Relaxed structures from a DFT study of a Ge dangling bond (backed by three Ge) near the interface of HfO2 on Ge(001)

They can include metastable forms and reference structures, such as a clean host or a free molecule. Learned potentials proposed many of the starting structures, and made any amorphous part.

A periodic cell (Ge88H3Hf37O86, charge -1), relaxed in r2SCAN:
214
Lattice="11.3521 0 0 0 11.3521 0 -0.0988 -0.4446 27.7928" pbc="T T T"
Ge 5.336 3.126 0.218
Ge 11.073 8.862 0.416
Ge 0.444 2.512 0.498
Ge 5.869 7.955 0.513
Ge 2.763 0.11 0.621
Ge 3.473 4.916 0.596
Ge 8.16 5.505 0.552
Ge 8.734 0.047 0.666
Ge 9.842 7.055 1.643
Ge 7.086 9.823 1.71
Ge 4.335 1.513 1.86
Ge 1.564 4.154 1.937
Ge 4.208 6.869 1.938
Ge 1.339 9.947 1.927
Ge 10.113 1.455 2.036
Ge 6.863 4.041 1.99
Ge 11.331 5.638 3.129
Ge 2.796 8.432 3.237
Ge 8.509 8.442 3.225
Ge 5.67 11.272 3.175
Ge 8.508 2.801 3.325
Ge 2.847 2.699 3.42
Ge 5.677 5.607 3.443
Ge 0.027 11.293 3.474
Ge 7.11 1.282 4.674
Ge 9.939 4.257 4.689
Ge 1.383 6.999 4.652
Ge 7.108 7.072 4.75
Ge 9.893 9.828 4.74
Ge 4.252 9.871 4.657
Ge 4.247 4.159 4.797
Ge 1.446 1.347 4.867
Ge 8.489 -0.093 6.145
Ge 5.703 2.715 6.128
Ge 2.797 5.601 6.123
Ge -0.014 8.402 6.114
Ge 5.658 8.474 6.136
Ge -0.021 2.812 6.164
Ge 8.526 5.649 6.153
Ge 2.875 11.245 6.192
Ge 7.101 4.172 7.535
Ge 4.215 7.028 7.535
Ge 1.406 9.811 7.549
Ge 4.3 1.331 7.596
Ge 9.902 1.352 7.556
Ge 1.416 4.212 7.59
Ge 9.943 7.03 7.603
Ge 7.085 9.868 7.584
Ge -0.019 -0.102 8.944
Ge 5.64 5.586 8.932
Ge 5.694 -0.087 9.025
Ge 2.855 2.772 8.977
Ge 8.513 2.789 8.989
Ge 0 5.607 9.018
Ge 2.795 8.404 8.994
Ge 8.527 8.474 9.006
Ge 1.407 1.32 10.328
Ge 7.068 7.013 10.324
Ge 7.116 1.358 10.415
Ge 4.24 4.208 10.435
Ge 9.967 4.168 10.428
Ge 4.226 9.827 10.376
Ge 1.367 7.031 10.475
Ge 9.953 9.883 10.479
Ge 2.799 -0.088 11.749
Ge 8.528 5.666 11.742
Ge 0.033 2.677 11.817
Ge 5.68 2.757 11.82
Ge 5.627 8.376 11.757
Ge 8.578 0.024 11.881
Ge 2.741 5.568 11.875
Ge -0.002 8.462 11.971
Ge 7.28 4.09 13.129
Ge 7.05 9.903 13.07
Ge 4.155 1.36 13.167
Ge 4.192 6.971 13.237
Ge 1.323 4.136 13.309
Ge 1.478 9.926 13.341
Ge 10.043 1.342 13.423
Ge 9.89 6.995 13.35
Ge 5.891 5.628 14.305
Ge 5.502 -0.185 14.437
Ge 10.81 5.09 14.544
Ge 8.182 8.353 14.547
Ge 9.11 3.288 14.607
Ge 3.179 8.729 14.63
Ge 2.618 2.537 14.686
O 6.759 7.209 14.708
Ge 0.259 0.076 14.914
O 4.381 9.991 15.24
O 1.475 1.335 15.534
H 6.309 0.478 15.57
O 5.837 5.182 16.02
H 11.256 5.349 15.97
O 3.535 2.842 16.122
O 2.576 8.448 16.23
O 8.683 3.004 16.308
O 7.978 8.799 16.257
O 10.875 10.78 16.344
O 2.985 5.621 16.361
O 8.449 5.917 16.683
Hf 6.559 7.097 16.863
O 0.002 7.898 17.02
O 4.934 8.042 17.203
O 4.3 0.526 17.342
Hf 1.815 6.893 17.434
O 8.067 0.483 17.501
O 5.76 3.007 17.508
Hf 7.471 4.159 17.482
O 2.058 10.634 17.539
Hf 3.963 4.388 17.553
Hf 3.998 9.791 17.571
Hf 2.4 1.295 17.73
O 0.239 5.632 17.929
Hf 6.186 1.081 17.964
Hf 0.228 9.696 18.05
O 2.175 3.319 18.107
Hf 9.807 6.694 18.201
Hf 8.151 9.804 18.162
O 6.084 10.261 18.181
O 5.814 5.601 18.368
Hf 9.71 1.536 18.534
O 7.574 7.694 18.532
O 0.47 1.195 18.581
O 9.833 8.6 18.821
O 2.787 5.665 18.896
O 1.855 8.318 18.901
O 9.836 10.88 18.87
O 8.009 2.698 18.985
O 10.432 3.468 18.979
O 8.297 5.239 18.981
Hf 0.881 4.256 19.3
O 3.934 9.876 19.586
O 2.858 1.112 19.758
O 5.732 0.951 19.862
O 4.226 3.745 19.86
Hf 6.754 6.424 19.942
O 0.582 10.206 20.064
O 7.721 10.163 20.134
O 10.213 6.127 20.189
Hf 9.044 4.018 20.488
O 5.932 8.146 20.515
O 10.052 1.373 20.619
Hf 5.722 10.224 20.597
Hf 0.97 0.845 20.677
O 1.227 2.863 20.833
Hf 2.4 9.092 20.767
Hf 4.413 2.075 20.898
Hf 3.386 5.422 20.854
O 1.233 5.436 21.012
Hf 9.544 10.399 20.985
O 3.325 7.346 21.343
O 7.826 5.431 21.351
O 5.347 5.771 21.484
O 10.441 3.928 21.933
O 9.525 8.574 21.91
Hf 10.973 6.734 21.953
O 2.007 10.837 21.999
O 8.046 3.014 22.066
O 0.882 8.32 22.149
O 4.157 9.538 22.052
O 5.419 0.313 22.222
O 10.898 -0.13 22.372
O 8.354 0.139 22.355
Hf 5.148 7.752 22.418
O 3.203 1.744 22.479
O 5.334 3.135 22.483
O 3.037 4.373 22.529
Hf 1.013 3.885 22.64
O 6.736 9.216 22.715
Hf 9.652 1.851 22.771
Hf 6.748 4.496 22.786
Hf 3.639 -0.124 23.31
O 0.334 2.059 23.418
O 9.539 6.432 23.377
O 6.763 6.697 23.385
O 0.656 5.719 23.523
Hf 0.589 9.879 23.471
Hf 6.8 -0.186 23.744
Hf 8.374 8.194 23.652
Hf 3.865 3.191 23.98
O 4.598 7.496 24.342
O 2.424 9.885 24.323
O 9.518 3.39 24.445
O 10.317 9.066 24.445
O 9.213 0.975 24.619
O 5.002 10.423 24.623
O 6.66 1.641 24.704
O 1.886 3.684 24.67
O 7.367 4.534 24.748
O 4.89 4.743 24.729
O 3.116 1.384 24.921
O 7.954 9.873 24.894
O 0.26 -0.126 25.141
Hf 9.367 5.37 25.099
Hf 1.142 1.72 25.264
Hf 6.078 6.311 25.311
Hf 1.466 5.733 25.456
O 8.121 6.998 25.471
Hf 8.173 2.456 25.642
Hf 3.676 8.883 25.579
Hf 9.69 10.641 25.599
O 2.178 7.54 25.681
O 11.009 5.739 26.162
O 11.222 2.503 26.661
O 5.228 7.814 26.663
O 8.637 4.136 26.948
O 2.612 4.986 26.919
H 0.266 8.07 26.877
O 8.476 0.601 26.984
O 3.388 9.966 27.244
O 1.583 0.894 27.581
O 6.702 6.064 27.607
O 9.844 9.798 27.587

A periodic cell (Ge88H3Hf37O86, charge +1), relaxed in r2SCAN:
214
Lattice="11.3521 0 0 0 11.3521 0 -0.0988 -0.4446 27.7928" pbc="T T T"
Ge 5.327 3.108 0.223
Ge 11.03 8.853 0.406
Ge 0.43 2.479 0.481
Ge 3.436 4.881 0.548
Ge 5.807 7.947 0.541
Ge 2.712 0.078 0.642
Ge 8.087 5.491 0.584
Ge 8.686 0.044 0.691
Ge 9.8 7.042 1.629
Ge 7.048 9.809 1.712
Ge 4.298 1.498 1.844
Ge 1.541 4.129 1.919
Ge 4.142 6.842 1.927
Ge 1.295 9.92 1.937
Ge 10.084 1.459 2.03
Ge 6.813 4.02 2.021
Ge 11.302 5.619 3.104
Ge 2.757 8.412 3.239
Ge 8.478 8.431 3.22
Ge 5.638 11.264 3.169
Ge 8.479 2.791 3.333
Ge 2.828 2.695 3.414
Ge 5.622 5.602 3.447
Ge -0.008 11.29 3.468
Ge 1.347 6.979 4.635
Ge 4.226 9.86 4.638
Ge 7.081 1.269 4.662
Ge 9.918 4.251 4.673
Ge 7.078 7.06 4.73
Ge 9.865 9.82 4.721
Ge 1.429 1.337 4.848
Ge 4.215 4.146 4.797
Ge 5.686 2.711 6.127
Ge 2.762 5.596 6.124
Ge 8.508 5.643 6.147
Ge 11.315 8.394 6.103
Ge 5.638 8.473 6.131
Ge 8.466 11.25 6.139
Ge 11.317 2.812 6.155
Ge 2.865 11.24 6.186
Ge 9.888 1.346 7.522
Ge 7.087 4.17 7.515
Ge 4.203 7.017 7.505
Ge 1.393 9.803 7.517
Ge 4.288 1.329 7.582
Ge 1.391 4.209 7.583
Ge 9.925 7.028 7.584
Ge 7.073 9.859 7.568
Ge -0.03 -0.105 8.928
Ge 5.634 5.591 8.933
Ge 5.698 -0.077 9.028
Ge 2.844 2.775 8.979
Ge 8.511 2.789 8.979
Ge -0.019 5.616 9.033
Ge 2.786 8.399 8.982
Ge 8.52 8.475 9.014
Ge 1.39 1.318 10.295
Ge 7.073 7.007 10.312
Ge 4.237 9.812 10.329
Ge 7.138 1.361 10.403
Ge 4.241 4.21 10.416
Ge 9.947 4.165 10.414
Ge 1.373 7.038 10.463
Ge 9.962 9.88 10.463
Ge 2.794 -0.101 11.717
Ge 0.035 2.684 11.819
Ge 5.684 2.758 11.815
Ge 8.511 5.662 11.777
Ge 5.639 8.391 11.763
Ge 8.608 0.029 11.898
Ge 2.753 5.577 11.884
Ge 0.012 8.476 11.988
Ge 4.159 1.334 13.091
Ge 7.249 4.088 13.143
Ge 7.054 9.93 13.055
Ge 4.2 7 13.22
Ge 1.33 4.142 13.281
Ge 9.91 6.998 13.342
Ge 1.486 9.966 13.329
Ge 10.068 1.363 13.435
Ge 5.531 -0.128 14.436
Ge 5.875 5.656 14.356
Ge 8.193 8.373 14.533
Ge 2.701 2.575 14.632
Ge 9.109 3.321 14.617
Ge 10.84 5.105 14.56
Ge 3.217 8.778 14.628
O 6.804 7.204 14.714
Ge 0.374 0.165 14.986
O 4.44 10.022 15.23
H 6.319 0.602 15.527
O 1.612 1.403 15.567
O 3.933 3.118 15.68
H -0.053 5.333 15.991
O 5.88 5.256 16.069
O 3.094 5.623 16.191
O 2.677 8.427 16.214
O 8.03 8.817 16.23
O 8.697 3.041 16.293
O 11.03 10.778 16.384
O 8.524 5.937 16.703
Hf 6.683 7.137 16.906
O 0.194 7.782 16.927
O 5.003 7.998 17.278
O 4.363 0.683 17.442
Hf 4.139 4.368 17.353
Hf 1.989 6.789 17.377
O 2.228 10.614 17.414
O 5.884 3.033 17.462
O 8.245 0.539 17.55
Hf 7.588 4.208 17.561
Hf 4.193 9.804 17.558
O 2.375 3.22 17.842
O 6.193 10.367 17.764
O 0.376 5.577 17.929
Hf 0.521 9.555 17.942
Hf 6.288 1.135 18.036
Hf 2.461 1.183 17.955
Hf 9.967 6.786 18.133
Hf 8.246 9.897 18.129
O 6.025 5.599 18.412
O 9.955 8.831 18.407
O 7.709 7.747 18.565
O 0.467 1.238 18.658
Hf 9.736 1.548 18.683
O 3.011 5.565 18.741
O 2.025 8.248 18.836
O 10.479 3.516 18.936
O 8.001 2.706 19.023
Hf 1.032 4.077 19.134
O 8.514 5.264 19.051
O 9.735 11.036 19.416
O 4.068 9.855 19.593
O 5.767 0.854 19.922
O 2.852 1.029 19.913
O 4.29 3.619 19.865
O 0.894 10.229 19.871
Hf 6.921 6.476 19.986
O 7.54 10.053 20.035
O 10.376 6.694 20.067
Hf 9.138 3.959 20.535
O 5.951 8.112 20.606
Hf 3.481 5.352 20.738
Hf 2.421 9.064 20.742
Hf 0.824 0.782 20.761
O 10 1.843 20.801
O 1.202 2.797 20.793
O 1.396 5.301 20.772
Hf 5.679 10.201 20.811
Hf 4.445 2.013 20.971
Hf 9.158 10.275 21.213
O 3.34 7.278 21.296
O 7.941 5.45 21.398
O 5.424 5.727 21.467
O 10.536 4.526 21.84
Hf 10.856 6.717 21.971
O 9.332 8.442 22.001
O 0.815 8.356 22.096
O 4.058 9.49 22.122
O 1.903 10.851 22.09
O 10.756 -0.191 22.223
O 8.102 3.072 22.159
O 8.129 0.173 22.356
O 5.334 0.289 22.351
Hf 5.074 7.673 22.429
O 3.189 1.738 22.534
O 5.368 3.116 22.534
Hf 1.063 3.966 22.498
O 3.101 4.357 22.475
Hf 6.751 4.527 22.769
O 6.669 9.239 22.771
Hf 9.52 1.784 22.856
O 0.208 2.14 23.275
Hf 3.529 -0.125 23.395
O 0.829 5.833 23.425
Hf 0.525 9.858 23.438
O 9.524 6.413 23.535
O 6.698 6.663 23.45
Hf 8.277 8.106 23.798
Hf 6.684 -0.21 23.934
Hf 3.844 3.172 23.992
O 4.53 7.474 24.372
O 10.23 9.084 24.449
O 2.298 9.865 24.404
O 9.426 3.263 24.519
O 8.835 0.854 24.607
O 1.828 3.684 24.561
O 4.901 10.403 24.708
O 6.379 1.645 24.817
O 7.27 4.458 24.765
O 4.767 4.733 24.844
O 2.986 1.369 24.949
O 0.067 -0.013 25.007
O 7.841 9.781 25.017
Hf 1.025 1.799 25.155
Hf 9.289 5.285 25.179
Hf 1.451 5.718 25.391
Hf 5.967 6.261 25.372
O 8.041 6.907 25.57
Hf 3.596 8.847 25.626
Hf 9.595 10.625 25.62
Hf 7.949 2.449 25.678
O 2.122 7.512 25.781
O 10.996 5.659 26.098
O 11.235 2.525 26.657
O 5.163 7.788 26.691
O 2.562 4.881 26.864
H 0.215 8.055 26.862
O 8.393 0.603 27.023
O 8.543 4.097 26.985
O 3.371 9.917 27.306
O 1.489 0.796 27.597
O 9.803 9.803 27.597
O 6.605 6.024 27.659

A periodic cell (Ge88H3Hf37O86, net moment 1 μB), relaxed in r2SCAN:
214
Lattice="11.3521 0 0 0 11.3521 0 -0.0988 -0.4446 27.7928" pbc="T T T"
Ge 5.335 3.122 0.204
Ge 11.073 8.86 0.4
Ge 0.442 2.509 0.487
Ge 8.159 5.502 0.545
Ge 5.869 7.954 0.508
Ge 2.76 0.108 0.614
Ge 3.471 4.909 0.587
Ge 8.731 0.045 0.658
Ge 9.844 7.053 1.627
Ge 7.085 9.822 1.701
Ge 4.334 1.513 1.849
Ge 1.563 4.148 1.93
Ge 4.206 6.866 1.928
Ge 1.335 9.945 1.916
Ge 10.111 1.454 2.026
Ge 6.859 4.038 1.979
Ge 11.33 5.635 3.116
Ge 2.796 8.431 3.225
Ge 8.51 8.44 3.213
Ge 5.67 11.272 3.165
Ge 8.506 2.8 3.314
Ge 2.848 2.697 3.414
Ge 5.675 5.605 3.434
Ge 0.026 11.292 3.464
Ge 1.382 6.998 4.635
Ge 4.252 9.87 4.641
Ge 7.11 1.281 4.66
Ge 9.938 4.256 4.673
Ge 7.109 7.069 4.732
Ge 9.893 9.827 4.724
Ge 4.247 4.158 4.786
Ge 1.447 1.344 4.854
Ge 8.489 -0.094 6.137
Ge 5.705 2.715 6.121
Ge 2.794 5.603 6.116
Ge 8.527 5.646 6.145
Ge -0.014 8.401 6.104
Ge 5.658 8.473 6.126
Ge -0.021 2.813 6.154
Ge 2.878 11.242 6.184
Ge 9.903 1.351 7.538
Ge 7.101 4.173 7.522
Ge 4.216 7.028 7.519
Ge 1.407 9.81 7.532
Ge 4.3 1.332 7.581
Ge 1.414 4.212 7.575
Ge 9.942 7.03 7.586
Ge 7.085 9.866 7.567
Ge -0.018 -0.103 8.939
Ge 5.641 5.587 8.93
Ge 5.696 -0.085 9.019
Ge 2.853 2.772 8.973
Ge 8.515 2.789 8.985
Ge -0.001 5.61 9.015
Ge 2.796 8.405 8.992
Ge 8.527 8.475 9.001
Ge 1.406 1.319 10.315
Ge 7.072 7.013 10.312
Ge 7.121 1.357 10.402
Ge 4.24 4.208 10.422
Ge 9.968 4.167 10.415
Ge 4.231 9.829 10.36
Ge 1.37 7.031 10.464
Ge 9.955 9.88 10.467
Ge 8.529 5.669 11.748
Ge 2.799 -0.086 11.754
Ge 0.037 2.677 11.82
Ge 5.679 2.754 11.813
Ge 5.632 8.382 11.759
Ge 8.581 0.021 11.881
Ge 2.745 5.567 11.878
Ge 0.002 8.463 11.972
Ge 7.276 4.086 13.112
Ge 7.049 9.909 13.066
Ge 4.159 1.363 13.16
Ge 4.194 6.98 13.225
Ge 1.323 4.14 13.305
Ge 9.898 6.997 13.348
Ge 1.474 9.929 13.334
Ge 10.042 1.345 13.413
Ge 5.893 5.631 14.306
Ge 5.507 -0.175 14.442
Ge 8.185 8.357 14.549
Ge 9.104 3.297 14.603
Ge 10.814 5.096 14.554
Ge 3.185 8.735 14.639
Ge 2.622 2.542 14.692
O 6.774 7.202 14.696
Ge 0.267 0.085 14.931
O 4.38 10.003 15.227
O 1.485 1.339 15.533
H 6.319 0.482 15.571
O 5.844 5.18 16.012
H 11.265 5.343 15.983
O 3.569 2.865 16.093
O 2.579 8.45 16.227
O 8.666 3.002 16.288
O 7.982 8.802 16.252
O 10.878 10.782 16.348
O 2.996 5.628 16.355
O 8.459 5.915 16.674
Hf 6.567 7.096 16.863
O 0.013 7.895 17.015
O 4.945 8.054 17.172
O 4.307 0.535 17.347
Hf 1.821 6.89 17.434
O 8.08 0.484 17.509
O 5.763 3.009 17.512
Hf 7.472 4.157 17.485
Hf 3.971 4.388 17.548
O 2.067 10.628 17.535
Hf 4.015 9.798 17.579
Hf 2.405 1.282 17.767
O 0.247 5.623 17.915
Hf 6.198 1.086 17.978
O 2.184 3.313 18.087
Hf 0.238 9.689 18.061
Hf 9.816 6.688 18.194
Hf 8.157 9.804 18.167
O 6.09 10.268 18.169
O 5.819 5.605 18.358
O 7.573 7.697 18.528
O 0.474 1.188 18.593
Hf 9.719 1.529 18.552
O 9.838 8.594 18.808
O 2.789 5.656 18.892
O 1.858 8.313 18.901
O 9.841 10.872 18.891
O 8.012 2.699 18.978
O 10.437 3.466 18.973
O 8.3 5.243 18.976
Hf 0.891 4.249 19.291
O 3.942 9.872 19.589
O 2.862 1.102 19.775
O 5.736 0.947 19.872
O 4.228 3.738 19.862
Hf 6.757 6.428 19.941
O 0.607 10.207 20.063
O 7.716 10.158 20.134
O 10.222 6.122 20.179
Hf 9.055 4.028 20.483
O 5.931 8.145 20.515
O 10.054 1.38 20.63
Hf 5.723 10.224 20.613
Hf 0.966 0.839 20.705
O 1.231 2.862 20.826
Hf 2.402 9.091 20.772
Hf 4.419 2.075 20.912
Hf 3.39 5.417 20.853
O 1.238 5.43 21.006
Hf 9.53 10.396 21.001
O 7.837 5.442 21.346
O 3.328 7.341 21.342
O 5.353 5.766 21.478
O 10.445 3.942 21.933
O 9.518 8.569 21.909
Hf 10.974 6.727 21.951
O 2.005 10.834 22.013
O 8.048 3.019 22.054
O 0.88 8.316 22.146
O 4.154 9.536 22.058
O 5.414 0.314 22.232
O 10.897 -0.141 22.371
O 8.346 0.141 22.354
Hf 5.145 7.748 22.418
O 3.199 1.745 22.485
O 5.337 3.138 22.495
O 3.043 4.376 22.533
Hf 1.018 3.885 22.632
O 6.731 9.217 22.712
Hf 9.645 1.856 22.772
Hf 6.756 4.499 22.775
Hf 3.636 -0.123 23.32
O 0.334 2.054 23.4
O 9.539 6.43 23.377
O 6.758 6.693 23.385
O 0.661 5.72 23.518
Hf 0.589 9.87 23.475
Hf 8.37 8.188 23.653
Hf 6.795 -0.189 23.753
Hf 3.864 3.193 23.991
O 4.592 7.491 24.341
O 2.421 9.883 24.332
O 9.511 3.384 24.439
O 10.312 9.061 24.445
O 9.2 0.971 24.614
O 4.999 10.42 24.629
O 6.646 1.638 24.708
O 1.878 3.681 24.666
O 7.358 4.528 24.74
O 4.87 4.74 24.769
O 3.111 1.383 24.926
O 7.949 9.866 24.895
O 0.253 -0.126 25.136
Hf 9.362 5.367 25.095
Hf 1.135 1.72 25.252
Hf 6.07 6.305 25.311
Hf 1.46 5.731 25.451
O 8.118 6.991 25.471
Hf 8.163 2.455 25.637
Hf 3.674 8.877 25.58
Hf 9.685 10.639 25.593
O 2.174 7.537 25.687
O 11.004 5.737 26.157
O 11.217 2.5 26.655
O 5.228 7.812 26.661
O 8.632 4.132 26.944
O 2.594 4.976 26.922
H 0.275 8.073 26.863
O 8.47 0.599 26.982
O 3.394 9.957 27.251
O 1.578 0.889 27.577
O 6.699 6.062 27.61
O 9.842 9.796 27.583

A periodic cell (Ge88H3Hf37O86, charge +1), relaxed in r2SCAN:
214
Lattice="11.3521 0 0 0 11.3521 0 -0.0988 -0.4446 27.7928" pbc="T T T"
Ge 11.071 8.837 0.376
Ge 0.391 2.467 0.472
Ge 8.208 5.57 0.503
Ge 5.9 7.996 0.477
Ge 2.667 0.029 0.591
Ge 8.75 0.033 0.642
Ge 3.226 5.147 0.701
Ge 5.042 3.334 0.961
Ge 9.862 7.064 1.657
Ge 7.111 9.821 1.711
Ge 1.296 9.893 1.948
Ge 4.231 1.318 1.962
Ge 10.112 1.416 2.049
Ge 1.443 4.107 1.962
Ge 4.245 6.979 1.954
Ge 7.042 4.111 2.052
Ge 11.294 5.635 3.169
Ge 8.515 8.437 3.231
Ge 5.712 11.207 3.236
Ge 2.78 8.442 3.277
Ge 8.552 2.741 3.388
Ge 2.807 2.73 3.46
Ge 5.629 5.609 3.46
Ge 0.021 11.267 3.49
Ge 7.106 1.264 4.717
Ge 9.943 4.246 4.737
Ge 1.377 6.985 4.675
Ge 4.25 9.845 4.702
Ge 4.239 4.148 4.836
Ge 7.131 7.056 4.754
Ge 9.892 9.809 4.762
Ge 1.438 1.305 4.893
Ge -0.015 8.389 6.137
Ge 5.702 2.703 6.156
Ge -0.008 2.796 6.193
Ge 2.788 5.597 6.154
Ge 8.521 5.632 6.181
Ge 5.66 8.436 6.157
Ge 2.885 11.233 6.223
Ge 8.495 11.236 6.173
Ge 4.301 1.321 7.623
Ge 9.907 1.331 7.577
Ge 1.422 4.195 7.617
Ge 7.098 4.162 7.56
Ge 4.218 7.01 7.564
Ge 9.944 7.019 7.623
Ge 1.404 9.797 7.568
Ge 7.092 9.841 7.602
Ge -0.015 -0.117 8.965
Ge 5.7 -0.106 9.037
Ge 2.862 2.762 9.005
Ge 8.519 2.775 9.001
Ge -0.001 5.594 9.033
Ge 5.64 5.571 8.959
Ge 2.797 8.396 9.011
Ge 8.531 8.458 9.031
Ge 1.41 1.309 10.343
Ge 7.071 6.998 10.346
Ge 7.122 1.344 10.423
Ge 9.968 4.155 10.44
Ge 4.231 9.817 10.388
Ge 4.247 4.197 10.461
Ge 1.369 7.02 10.485
Ge 9.956 9.87 10.497
Ge 2.806 -0.095 11.757
Ge 0.037 2.672 11.823
Ge 5.693 2.744 11.832
Ge 8.534 5.652 11.759
Ge 5.629 8.367 11.768
Ge 8.583 0.015 11.89
Ge 2.743 5.562 11.885
Ge 0.003 8.451 11.982
Ge 7.292 4.074 13.147
Ge 7.052 9.897 13.072
Ge 4.165 1.353 13.171
Ge 4.193 6.964 13.245
Ge 1.325 4.134 13.312
Ge 1.486 9.916 13.341
Ge 10.05 1.336 13.424
Ge 9.897 6.984 13.362
Ge 5.896 5.623 14.301
Ge 5.509 -0.189 14.44
Ge 8.187 8.347 14.544
Ge 9.13 3.276 14.624
Ge 10.819 5.084 14.558
Ge 3.184 8.724 14.634
Ge 2.626 2.538 14.679
O 6.758 7.21 14.695
Ge 0.272 0.076 14.904
O 4.378 9.995 15.233
O 1.484 1.337 15.522
H 6.324 0.468 15.567
O 5.834 5.184 16.015
H 11.268 5.338 15.985
O 3.538 2.853 16.113
O 2.563 8.462 16.229
O 7.983 8.801 16.249
O 8.725 2.991 16.332
O 10.875 10.796 16.331
O 2.982 5.64 16.352
O 8.445 5.921 16.661
Hf 6.553 7.104 16.853
O -0.021 7.914 17.02
O 4.934 8.061 17.182
O 4.302 0.534 17.328
Hf 1.805 6.904 17.427
O 8.051 0.49 17.473
O 5.762 3.021 17.501
Hf 7.476 4.169 17.461
Hf 3.962 4.405 17.54
O 2.056 10.646 17.539
Hf 3.993 9.804 17.562
Hf 2.402 1.309 17.714
O 0.23 5.646 17.914
Hf 6.182 1.097 17.958
Hf 0.222 9.713 18.039
O 2.177 3.333 18.096
Hf 8.143 9.817 18.147
Hf 9.799 6.723 18.187
O 6.08 10.27 18.199
O 5.805 5.619 18.358
Hf 9.707 1.553 18.48
O 7.58 7.699 18.517
O 0.476 1.208 18.568
O 9.833 10.9 18.824
O 2.778 5.678 18.889
O 1.84 8.331 18.895
O 9.831 8.622 18.852
O 8.011 2.697 18.972
O 10.434 3.473 18.959
O 8.291 5.243 18.961
Hf 0.879 4.272 19.281
O 3.931 9.885 19.576
O 2.862 1.125 19.749
O 5.731 0.968 19.859
O 4.226 3.761 19.862
Hf 6.754 6.431 19.927
O 0.551 10.22 20.064
O 7.733 10.182 20.125
O 10.206 6.137 20.164
Hf 9.04 4.013 20.454
O 5.946 8.16 20.51
O 10.06 1.37 20.594
Hf 5.729 10.239 20.571
Hf 0.974 0.866 20.654
Hf 2.398 9.102 20.748
O 1.243 2.885 20.817
Hf 3.383 5.436 20.843
Hf 4.409 2.087 20.887
Hf 9.574 10.39 20.934
O 1.224 5.453 21.006
O 7.827 5.427 21.328
O 3.33 7.361 21.326
O 5.348 5.78 21.472
O 10.436 3.924 21.9
Hf 10.957 6.76 21.915
O 9.528 8.577 21.896
O 4.163 9.552 22.04
O 2.004 10.847 21.985
O 8.046 3.006 22.052
O 0.886 8.325 22.13
O 5.423 0.326 22.221
O 10.886 -0.135 22.36
O 8.356 0.14 22.352
Hf 5.149 7.762 22.395
O 3.205 1.755 22.476
O 5.327 3.149 22.496
O 3.026 4.41 22.541
Hf 0.996 3.904 22.612
Hf 9.661 1.83 22.713
O 6.738 9.221 22.723
Hf 6.765 4.49 22.76
Hf 3.641 -0.119 23.287
O 9.518 6.447 23.338
O 0.353 2.048 23.36
O 6.758 6.697 23.375
Hf 0.593 9.882 23.442
O 0.616 5.739 23.52
Hf 8.373 8.215 23.633
Hf 6.805 -0.175 23.726
Hf 3.845 3.213 23.968
O 4.587 7.487 24.329
O 2.429 9.876 24.305
O 9.577 3.419 24.417
O 10.323 9.063 24.432
O 9.281 0.988 24.602
O 4.993 10.43 24.621
O 1.848 3.706 24.659
O 7.397 4.533 24.724
O 6.71 1.632 24.76
O 4.887 4.719 24.8
O 3.092 1.41 24.92
O 7.964 9.893 24.888
Hf 9.383 5.397 25.039
O 0.286 -0.134 25.13
Hf 1.119 1.735 25.204
Hf 6.079 6.306 25.28
Hf 1.438 5.749 25.416
O 8.124 6.997 25.468
Hf 3.684 8.888 25.543
Hf 8.263 2.467 25.605
Hf 9.709 10.641 25.572
O 2.18 7.536 25.699
O 11.001 5.755 26.166
O 11.179 2.466 26.647
O 5.248 7.826 26.641
O 2.604 4.941 26.892
H 0.31 8.064 26.854
O 8.507 0.602 26.986
O 8.631 4.118 26.961
O 3.407 9.948 27.255
O 1.562 0.874 27.603
O 6.696 6.065 27.628
O 9.854 9.779 27.577
